Y2TaCo2 (Immm)

The starting structure is a guess, made by putting other elements into a known structure and scaling its cell.

How was it computed?
We optimised the atoms and lattice with plane-wave r2SCAN in VASP, keeping the symmetry. We then ran optB86b-vdW (VASP) on the result. For comparison we relaxed it with PBEsol (GPAW) and the machine-learned potential SevenNet-0.

Computing times, on virtual CPUs of a shared Intel Xeon server
Method | k-points | One run
r2SCAN (VASP) | 12×12×12 | not given
r2SCAN (GPAW) | 12×12×12 | 14 min on 8 CPUs
PBEsol (GPAW) | 12×12×12 | 4 min on 8 CPUs
optB86b-vdW (VASP) | 12×12×12 | not given
SevenNet-0 | n/a | under 1 s on 1 CPU
One run is the wall time to compute the 5-atom cell from scratch, at fixed geometry with those k-points, plus any analysis of its bands, orbitals and charges, which differs between methods.

The properties listed below are for a state with no moment on Co. The density of states is a broadened average over interpolated bands, and can be 20% or more from the value at the Fermi level itself.

Where are the atoms?
data_Y2TaCo2
_symmetry_space_group_name_H-M 'Immm'
_symmetry_Int_Tables_number 71
_cell_length_a 3.811
_cell_length_b 5.485
_cell_length_c 9.181
_cell_angle_alpha 90
_cell_angle_beta 90
_cell_angle_gamma 90
loop_
_atom_site_label
_atom_site_fract_x
_atom_site_fract_y
_atom_site_fract_z
Co1 0 0.2856 0
Y1 0 0 0.2949
Ta1 0.5 0 0

What does the calculation predict?
Method | Formation energy (eV/atom) | Volume per atom (Å³) | Bulk modulus (GPa) | Density of states at E_F (states/eV per atom)
r2SCAN | −0.063 | 19.19 | n/a | 0.86
PBEsol | −0.177 | 18.64 | n/a | 0.91
SevenNet-0 | −0.131 | 19.19 | 105 | n/a
optB86b-vdW | n/a | n/a | n/a | 0.95

It has no band gap in r2SCAN.

What is known of its stability?
At 0 K, SevenNet-0 finds no imaginary vibration in a supercell of 40 atoms.